Relaxed structures: P63/mmc Hf3Al3C5(0001) on P-6m2 WC(10-10)

5 cells of Hf3Al3C5(0001) on 6 of WC(10-10), with [1-100] along [1-210]; the film is strained by +2.6% and +1.3% in the plane and −1.0% along its normal. The learned potential PET-MAD placed the film on the substrate, for up to three pairs of terminations. DFT then relaxed up to 6 Å on each side of the interface, with the rest of the substrate held and the rest of the film rigid, and the same atoms of each slab alone.

The interface (15 Al, 55 C, 15 Hf and 30 W atoms), relaxed in r2SCAN+rVV10:
115
Lattice="0 5.8098 0 -8.4986 -2.9049 0 0 0 38.4" pbc="T T F"
W -5.668 0 6.877
W -2.835 0 6.877
W -0.002 0 6.877
W -5.668 2.905 6.877
W -2.835 2.904 6.877
W -0.002 2.904 6.877
C -7.086 -1.453 7.603
C -4.253 -1.453 7.603
C -7.086 1.452 7.603
C -4.253 1.452 7.603
C -1.42 1.452 7.603
C -1.42 4.357 7.603
W -5.667 -1.452 9.307
W -5.667 1.452 9.307
W -2.834 1.453 9.307
W -0.002 1.452 9.307
W -2.834 4.357 9.307
W -0.002 4.357 9.307
C -7.087 0 10.164
C -4.254 0 10.164
C -1.421 0 10.164
C -7.087 2.905 10.164
C -4.254 2.905 10.164
C -1.421 2.905 10.164
W -5.666 0 11.838
W -2.833 0 11.838
W 0 0 11.838
W -5.666 2.905 11.838
W -2.833 2.905 11.838
W 0 2.905 11.838
C -7.082 -1.452 12.676
C -4.249 -1.452 12.676
C -7.082 1.453 12.676
C -4.249 1.453 12.676
C -1.416 1.453 12.676
C -1.416 4.357 12.676
W -2.833 1.451 14.349
W -8.497 -1.454 14.355
W -5.667 -1.453 14.358
W -8.497 1.452 14.358
W -5.667 1.452 14.355
W -2.833 4.356 14.354
C -7.083 0.003 15.201
C -4.252 -0.001 15.189
C -1.414 -0.001 15.189
C -7.082 2.908 15.201
C -4.251 2.905 15.19
C -1.415 2.905 15.19
W -8.492 -2.893 16.869
W -5.672 0.011 16.868
W -2.832 0.01 16.856
W -5.65 2.912 16.87
W -2.833 2.9 16.853
W -0.015 2.913 16.869
C -7.028 -1.447 17.622
C -4.27 1.448 17.616
C -1.395 1.448 17.616
C -7.136 1.458 17.622
C -4.204 4.351 17.601
C -1.462 4.352 17.601
Al -2.828 4.414 19.432
Al -6.295 -1.369 19.55
Al -7.857 1.537 19.552
Al -4.499 1.544 19.588
Al -1.155 1.545 19.588
C -7.957 -0.364 20.426
C -4.555 -0.373 20.431
C -1.097 -0.373 20.43
C -6.194 2.541 20.424
C -2.827 2.542 20.408
Hf -7.933 -2.302 21.823
Hf -6.217 0.602 21.823
Hf -2.826 0.589 21.811
Hf -4.524 3.521 21.801
Hf -1.127 3.521 21.8
C -6.231 -1.331 23.103
C -7.921 1.575 23.103
C -4.522 1.57 23.101
C -1.132 1.57 23.1
C -2.827 4.48 23.095
Hf -7.93 -0.362 24.429
Hf -4.528 -0.363 24.433
Hf -1.127 -0.363 24.433
Hf -6.224 2.543 24.429
Hf -2.828 2.539 24.423
C -7.928 -2.295 25.765
C -6.228 0.61 25.765
C -2.828 0.61 25.765
C -4.528 3.515 25.765
C -1.129 3.514 25.765
Hf -6.229 -1.332 27.044
Hf -7.929 1.573 27.044
Hf -4.529 1.573 27.044
Hf -1.13 1.573 27.044
Hf -2.829 4.478 27.044
C -7.928 -0.355 28.417
C -4.528 -0.356 28.417
C -1.129 -0.355 28.417
C -6.228 2.549 28.417
C -2.828 2.549 28.417
Al -7.926 -2.292 29.313
Al -6.227 0.613 29.313
Al -2.827 0.613 29.313
Al -4.527 3.518 29.313
Al -1.127 3.518 29.313
C -7.931 -2.298 31.273
C -6.231 0.607 31.273
C -2.831 0.607 31.273
C -4.531 3.512 31.273
C -1.132 3.512 31.273
Al -7.931 -0.35 31.467
Al -4.531 -0.351 31.467
Al -1.132 -0.35 31.467
Al -6.231 2.554 31.467
Al -2.832 2.554 31.467

The strained slab of P63/mmc Hf3Al3C5(0001) alone (15 Al, 25 C and 15 Hf atoms), relaxed in r2SCAN+rVV10:
55
Lattice="0 5.8098 0 -8.4986 -2.9049 0 0 0 25.6" pbc="T T F"
Al -6.223 -1.343 6.893
Al -7.923 1.562 6.893
Al -4.523 1.562 6.893
Al -1.124 1.562 6.893
Al -2.824 4.467 6.893
C -7.924 -0.38 7.436
C -4.524 -0.38 7.436
C -1.125 -0.38 7.436
C -6.224 2.524 7.436
C -2.825 2.524 7.436
Hf -7.921 -2.298 9.098
Hf -6.222 0.607 9.098
Hf -2.822 0.607 9.098
Hf -4.522 3.511 9.098
Hf -1.122 3.512 9.098
C -6.223 -1.337 10.263
C -7.923 1.568 10.263
C -4.524 1.568 10.263
C -1.124 1.568 10.263
C -2.824 4.473 10.263
Hf -7.923 -0.369 11.64
Hf -4.523 -0.369 11.64
Hf -1.124 -0.369 11.64
Hf -6.223 2.536 11.64
Hf -2.823 2.536 11.64
C -7.926 -2.303 12.955
C -6.227 0.602 12.955
C -2.827 0.602 12.955
C -4.527 3.507 12.955
C -1.127 3.507 12.955
Hf -6.228 -1.339 14.235
Hf -7.927 1.566 14.235
Hf -4.528 1.566 14.235
Hf -1.129 1.566 14.235
Hf -2.828 4.471 14.235
C -7.926 -0.363 15.608
C -4.527 -0.363 15.608
C -1.127 -0.363 15.608
C -6.227 2.542 15.608
C -2.827 2.542 15.608
Al -7.925 -2.299 16.503
Al -6.225 0.606 16.503
Al -2.826 0.606 16.503
Al -4.526 3.511 16.503
Al -1.126 3.511 16.503
C -7.929 -2.305 18.464
C -6.23 0.6 18.464
C -2.83 0.6 18.464
C -4.53 3.505 18.464
C -1.131 3.505 18.464
Al -7.93 -0.358 18.658
Al -4.53 -0.358 18.658
Al -1.131 -0.358 18.658
Al -6.23 2.547 18.658
Al -2.83 2.547 18.658
